Relaxed structures: Pm-3m ErMg(100) on P4/nmm Ba2OTe(001)

9 cells of ErMg(100) on 5 of Ba2OTe(001), with [001] along [120]; the film is strained by +0.2% and +0.2% in the plane and −0.3% along its normal. The learned potential PET-MAD placed the film on the substrate, for up to three pairs of terminations. DFT then relaxed up to 6 Å on each side of the interface, with the rest of the substrate held and the rest of the film rigid, and the same atoms of each slab alone.

The interface (40 Ba, 36 Er, 36 Mg, 20 O and 20 Te atoms), relaxed in r2SCAN+rVV10:
152
Lattice="5.0417 10.0835 0 -10.0835 5.0417 0 0 0 46.08" pbc="T T F"
Ba -5.038 2.524 6.524
Ba 0.003 2.524 6.524
Ba -5.038 7.565 6.524
Ba 0.003 7.565 6.524
Ba -5.038 12.607 6.524
Te -7.561 5.045 6.846
Te -2.519 5.045 6.846
Te 2.523 5.045 6.846
Te -2.519 10.087 6.846
Te 2.523 10.087 6.846
O -5.037 2.526 8.905
O 0.005 2.526 8.905
O -5.037 7.567 8.905
O 0.005 7.567 8.905
O -5.037 12.609 8.905
Ba -2.528 2.521 9.806
Ba -5.048 5.042 9.81
Ba -0.006 5.042 9.81
Ba -7.57 7.563 9.806
Ba -2.528 7.563 9.806
Ba 2.514 7.563 9.806
Ba -5.048 10.083 9.81
Ba -0.006 10.083 9.81
Ba 5.036 10.083 9.81
Ba -2.528 12.605 9.806
O -7.563 5.042 10.687
O -2.521 5.042 10.687
O 2.521 5.042 10.687
O -2.521 10.084 10.687
O 2.521 10.084 10.687
Te -5.042 2.521 12.772
Te 0 2.521 12.772
Te -5.042 7.563 12.772
Te 0 7.563 12.772
Te -5.042 12.604 12.772
Ba -7.563 5.042 13.126
Ba -2.521 5.042 13.126
Ba 2.521 5.042 13.126
Ba -2.521 10.084 13.126
Ba 2.521 10.084 13.126
Ba -5.042 2.521 16.44
Ba 0 2.521 16.44
Ba -5.042 7.563 16.44
Ba 0 7.563 16.44
Ba -5.042 12.604 16.44
Te -7.563 5.042 16.794
Te -2.521 5.042 16.794
Te 2.521 5.042 16.794
Te -2.521 10.084 16.794
Te 2.521 10.084 16.794
O -5.042 2.521 18.879
O 0 2.521 18.879
O -5.042 7.563 18.879
O 0 7.563 18.879
O -5.042 12.604 18.879
Ba -2.552 2.532 19.689
Ba 0.009 5.073 19.691
Ba -7.532 7.554 19.69
Ba -5.052 15.095 19.69
Ba -5.043 5.042 19.822
Ba -2.531 7.564 19.787
Ba 2.52 7.564 19.821
Ba -5.043 10.094 19.788
Ba -0.001 10.075 19.789
Ba -2.512 12.606 19.788
O -2.458 4.995 20.644
O 2.471 4.979 20.644
O -7.629 5.092 20.644
O 2.568 10.15 20.644
O -2.522 10.085 20.658
Te -5.088 2.624 22.782
Te -4.998 7.464 22.779
Te 0.1 7.611 22.783
Te -5.144 12.562 22.777
Ba -7.62 5.042 23.092
Ba -2.468 5.049 23.092
Ba -7.559 10.032 23.092
Ba -2.522 10.086 23.113
Ba 2.518 10.143 23.092
Te 0 2.529 24.108
Er -5.729 3.172 25.945
Er -4.352 6.937 25.944
Er 0.639 8.264 25.945
Er -5.678 11.93 25.943
Er -2.416 1.785 26.291
Er -0.746 4.951 26.29
Er -9.333 5.159 26.294
Er -7.665 8.322 26.292
Er -2.519 10.098 26.482
Mg -3.415 4.339 27.862
Mg -6.663 5.771 27.863
Mg 1.807 5.952 27.861
Mg -1.741 7.482 27.935
Mg 3.239 9.199 27.862
Mg -5.134 9.318 27.937
Mg 0.096 10.875 27.937
Mg -3.299 12.711 27.94
Mg 0.001 2.535 28.172
Er -2.526 1.707 29.811
Er -5.845 3.336 29.765
Er -9.255 5.048 29.811
Er -0.825 5.062 29.811
Er -4.234 6.774 29.765
Er -7.554 8.403 29.811
Er 0.804 8.382 29.765
Er -2.519 10.096 29.811
Er -5.842 11.812 29.766
Mg 0.002 2.534 31.633
Mg -3.359 4.215 31.633
Mg -6.72 5.895 31.633
Mg 1.683 5.895 31.633
Mg -1.679 7.576 31.633
Mg -5.04 9.256 31.633
Mg 3.363 9.256 31.633
Mg 0.002 10.937 31.633
Mg -3.359 12.618 31.633
Er -2.519 1.694 33.503
Er -5.88 3.374 33.503
Er -9.241 5.055 33.503
Er -0.838 5.055 33.503
Er -4.2 6.736 33.503
Er -7.561 8.416 33.503
Er 0.842 8.416 33.503
Er -2.519 10.097 33.503
Er -5.88 11.777 33.503
Mg 0.004 2.534 35.398
Mg -3.358 4.214 35.398
Mg -6.719 5.895 35.398
Mg 1.684 5.895 35.398
Mg -1.677 7.575 35.398
Mg -5.038 9.256 35.398
Mg 3.365 9.256 35.398
Mg 0.004 10.937 35.398
Mg -3.357 12.617 35.398
Er -2.519 1.692 37.333
Er -5.88 3.373 37.333
Er -9.241 5.053 37.333
Er -0.838 5.053 37.333
Er -4.199 6.734 37.333
Er -7.561 8.415 37.333
Er 0.842 8.415 37.333
Er -2.519 10.095 37.333
Er -5.88 11.776 37.333
Mg 0.004 2.532 39.311
Mg -3.358 4.213 39.311
Mg -6.719 5.893 39.311
Mg 1.684 5.893 39.311
Mg -1.677 7.574 39.311
Mg -5.038 9.254 39.311
Mg 3.365 9.254 39.311
Mg 0.003 10.935 39.311
Mg -3.358 12.615 39.311

The strained slab of Pm-3m ErMg(100) alone (36 Er and 36 Mg atoms), relaxed in r2SCAN+rVV10:
72
Lattice="5.0417 10.0835 0 -10.0835 5.0417 0 0 0 26.88" pbc="T T F"
Er -2.518 1.698 6.958
Er -5.879 3.378 6.958
Er -9.24 5.059 6.958
Er -0.837 5.059 6.958
Er -4.199 6.74 6.958
Er -7.56 8.42 6.958
Er 0.843 8.42 6.958
Er -2.518 10.101 6.958
Er -5.879 11.781 6.958
Mg 0.003 2.538 8.742
Mg -3.358 4.219 8.742
Mg -6.72 5.899 8.741
Mg 1.683 5.899 8.742
Mg -1.678 7.58 8.742
Mg -5.039 9.26 8.742
Mg 3.364 9.26 8.742
Mg 0.003 10.941 8.742
Mg -3.358 12.622 8.741
Er -2.518 1.698 10.582
Er -5.879 3.378 10.582
Er -9.24 5.059 10.582
Er -0.838 5.059 10.582
Er -4.199 6.74 10.582
Er -7.56 8.42 10.582
Er 0.843 8.42 10.582
Er -2.518 10.101 10.582
Er -5.879 11.781 10.582
Mg 0.003 2.538 12.457
Mg -3.359 4.219 12.457
Mg -6.72 5.899 12.457
Mg 1.683 5.899 12.457
Mg -1.678 7.58 12.457
Mg -5.039 9.261 12.457
Mg 3.364 9.261 12.457
Mg 0.003 10.941 12.457
Mg -3.358 12.622 12.457
Er -2.518 1.698 14.326
Er -5.879 3.378 14.326
Er -9.241 5.059 14.326
Er -0.838 5.059 14.326
Er -4.199 6.74 14.326
Er -7.56 8.42 14.326
Er 0.843 8.42 14.326
Er -2.518 10.101 14.326
Er -5.879 11.781 14.326
Mg 0.005 2.538 16.221
Mg -3.357 4.218 16.221
Mg -6.718 5.899 16.221
Mg 1.685 5.899 16.221
Mg -1.676 7.579 16.221
Mg -5.037 9.26 16.221
Mg 3.366 9.26 16.221
Mg 0.004 10.941 16.221
Mg -3.357 12.621 16.221
Er -2.518 1.696 18.156
Er -5.879 3.377 18.156
Er -9.24 5.058 18.156
Er -0.838 5.058 18.156
Er -4.199 6.738 18.156
Er -7.56 8.419 18.156
Er 0.843 8.419 18.156
Er -2.518 10.099 18.156
Er -5.879 11.78 18.156
Mg 0.004 2.536 20.134
Mg -3.357 4.217 20.134
Mg -6.718 5.897 20.134
Mg 1.685 5.897 20.134
Mg -1.676 7.578 20.134
Mg -5.038 9.258 20.134
Mg 3.366 9.258 20.134
Mg 0.004 10.939 20.134
Mg -3.357 12.62 20.134

The interface (40 Ba, 36 Er, 36 Mg, 20 O and 20 Te atoms), relaxed in r2SCAN+rVV10:
152
Lattice="5.0417 10.0835 0 -10.0835 5.0417 0 0 0 46.08" pbc="T T F"
Ba -5.038 2.524 6.608
Ba 0.003 2.524 6.608
Ba -5.038 7.565 6.608
Ba 0.003 7.565 6.608
Ba -5.038 12.607 6.608
Te -7.561 5.045 6.929
Te -2.519 5.045 6.929
Te 2.523 5.045 6.929
Te -2.519 10.087 6.929
Te 2.523 10.087 6.929
O -5.037 2.526 8.988
O 0.005 2.526 8.988
O -5.037 7.567 8.988
O 0.005 7.567 8.988
O -5.037 12.609 8.988
Ba -2.528 2.521 9.889
Ba -5.048 5.042 9.894
Ba -0.006 5.042 9.894
Ba -7.57 7.563 9.889
Ba -2.528 7.563 9.889
Ba 2.514 7.563 9.889
Ba -5.048 10.083 9.894
Ba -0.006 10.083 9.894
Ba 5.036 10.083 9.894
Ba -2.528 12.605 9.889
O -7.563 5.042 10.77
O -2.521 5.042 10.77
O 2.521 5.042 10.77
O -2.521 10.084 10.77
O 2.521 10.084 10.77
Te -5.042 2.521 12.855
Te 0 2.521 12.855
Te -5.042 7.563 12.855
Te 0 7.563 12.855
Te -5.042 12.604 12.855
Ba -7.563 5.042 13.209
Ba -2.521 5.042 13.209
Ba 2.521 5.042 13.209
Ba -2.521 10.084 13.209
Ba 2.521 10.084 13.209
Ba -5.042 2.521 16.523
Ba 0 2.521 16.523
Ba -5.042 7.563 16.523
Ba 0 7.563 16.523
Ba -5.042 12.604 16.523
Te -7.563 5.042 16.877
Te -2.521 5.042 16.877
Te 2.521 5.042 16.877
Te -2.521 10.084 16.877
Te 2.521 10.084 16.877
O -5.042 2.521 18.962
O 0 2.521 18.962
O -5.042 7.563 18.962
O 0 7.563 18.962
O -5.042 12.604 18.962
Ba -0.013 0.01 19.846
Ba -2.514 2.521 19.843
Ba -0.005 5.027 19.843
Ba -7.58 7.553 19.845
Ba -2.527 7.551 19.838
Ba -5.061 10.083 19.837
Ba -0.002 10.081 19.84
Ba -2.525 12.61 19.839
Ba -5.051 5.039 19.855
Ba 2.516 7.56 19.854
O -7.582 5.032 20.746
O -2.529 5.038 20.745
O 2.51 5.032 20.745
O -2.535 10.078 20.721
O 2.504 10.085 20.747
Te -0.013 2.514 22.699
Te -5.125 2.563 22.826
Te -4.999 7.503 22.816
Te 0.029 7.619 22.819
Te -5.114 12.536 22.822
Ba -2.54 10.077 23.12
Ba -2.525 4.99 23.168
Ba 2.456 5.02 23.168
Ba -7.593 5.083 23.172
Ba 2.548 10.088 23.171
Mg -5.658 2.874 25.814
Mg -4.569 7.165 25.804
Mg 0.306 8.089 25.808
Mg -5.479 12.048 25.807
Mg -2.454 1.828 26.385
Mg -0.756 4.851 26.386
Mg -9.504 5.184 26.367
Mg -7.831 8.201 26.364
Mg -2.615 10.06 26.492
Er -3.505 4.235 28.139
Er -6.755 5.805 28.126
Er 1.651 5.911 28.133
Er 3.221 9.162 28.131
Er -1.849 7.473 28.159
Er -5.202 9.301 28.157
Er -0.026 10.815 28.166
Er -3.361 12.649 28.165
Er -0.091 2.491 28.384
Mg -2.643 1.657 30.027
Mg -9.332 4.985 30.028
Mg -0.925 5.05 30.025
Mg -7.62 8.375 30.027
Mg -2.614 10.057 29.98
Mg -5.94 3.312 30.065
Mg -4.322 6.728 30.062
Mg 0.726 8.346 30.063
Mg -5.942 11.769 30.063
Er -0.089 2.496 31.88
Er -3.45 4.177 31.88
Er -6.811 5.857 31.88
Er 1.592 5.857 31.88
Er -1.769 7.538 31.88
Er -5.131 9.218 31.88
Er 3.272 9.218 31.88
Er -0.089 10.899 31.88
Er -3.45 12.579 31.88
Mg -2.61 1.656 33.75
Mg -5.971 3.336 33.75
Mg -9.332 5.017 33.75
Mg -0.929 5.017 33.75
Mg -4.29 6.697 33.75
Mg -7.652 8.378 33.75
Mg 0.751 8.378 33.75
Mg -2.61 10.059 33.75
Mg -5.971 11.739 33.75
Er -0.093 2.496 35.677
Er -3.454 4.177 35.677
Er -6.815 5.857 35.677
Er 1.588 5.857 35.677
Er -1.773 7.538 35.677
Er -5.134 9.219 35.677
Er 3.269 9.219 35.677
Er -0.093 10.899 35.677
Er -3.454 12.58 35.677
Mg -2.608 1.657 37.596
Mg -5.969 3.338 37.596
Mg -9.331 5.019 37.596
Mg -0.928 5.019 37.596
Mg -4.289 6.699 37.596
Mg -7.65 8.38 37.596
Mg 0.753 8.38 37.596
Mg -2.608 10.06 37.596
Mg -5.97 11.741 37.596
Er -0.088 2.495 39.459
Er -3.449 4.176 39.459
Er -6.81 5.856 39.459
Er 1.593 5.856 39.459
Er -1.769 7.537 39.459
Er -5.13 9.217 39.459
Er 3.273 9.217 39.459
Er -0.088 10.898 39.459
Er -3.449 12.579 39.459

The strained slab of Pm-3m ErMg(100) alone (36 Er and 36 Mg atoms), relaxed in r2SCAN+rVV10:
72
Lattice="5.0417 10.0835 0 -10.0835 5.0417 0 0 0 26.88" pbc="T T F"
Mg -2.627 1.65 6.841
Mg -5.986 3.333 6.839
Mg -9.35 5.016 6.84
Mg -0.942 5.016 6.842
Mg -4.304 6.696 6.839
Mg -7.671 8.377 6.84
Mg 0.733 8.376 6.844
Mg -2.621 10.051 6.84
Mg -5.991 11.738 6.839
Er -0.106 2.493 8.841
Er -3.467 4.174 8.84
Er -6.827 5.854 8.838
Er 1.576 5.854 8.843
Er -1.787 7.535 8.843
Er -5.147 9.216 8.839
Er 3.256 9.216 8.842
Er -0.106 10.898 8.842
Er -3.466 12.576 8.838
Mg -2.626 1.653 10.715
Mg -5.988 3.335 10.714
Mg -9.348 5.014 10.714
Mg -0.946 5.014 10.715
Mg -4.308 6.695 10.714
Mg -7.668 8.375 10.714
Mg 0.735 8.376 10.715
Mg -2.627 10.056 10.715
Mg -5.986 11.737 10.715
Er -0.106 2.494 12.56
Er -3.467 4.174 12.56
Er -6.828 5.855 12.56
Er 1.575 5.855 12.56
Er -1.786 7.536 12.56
Er -5.147 9.216 12.56
Er 3.256 9.216 12.56
Er -0.106 10.897 12.56
Er -3.467 12.577 12.56
Mg -2.626 1.653 14.43
Mg -5.988 3.334 14.43
Mg -9.349 5.015 14.43
Mg -0.946 5.015 14.43
Mg -4.307 6.695 14.43
Mg -7.668 8.376 14.43
Mg 0.735 8.376 14.43
Mg -2.626 10.056 14.43
Mg -5.988 11.737 14.43
Er -0.109 2.494 16.357
Er -3.471 4.174 16.357
Er -6.832 5.855 16.357
Er 1.571 5.855 16.357
Er -1.79 7.536 16.357
Er -5.151 9.216 16.357
Er 3.252 9.216 16.357
Er -0.109 10.897 16.357
Er -3.47 12.577 16.357
Mg -2.625 1.655 18.276
Mg -5.986 3.336 18.276
Mg -9.347 5.016 18.276
Mg -0.944 5.016 18.276
Mg -4.306 6.697 18.276
Mg -7.667 8.377 18.276
Mg 0.736 8.377 18.276
Mg -2.625 10.058 18.276
Mg -5.986 11.739 18.276
Er -0.105 2.493 20.139
Er -3.466 4.173 20.139
Er -6.827 5.854 20.139
Er 1.576 5.854 20.139
Er -1.785 7.535 20.139
Er -5.146 9.215 20.139
Er 3.256 9.215 20.139
Er -0.105 10.896 20.139
Er -3.466 12.576 20.139
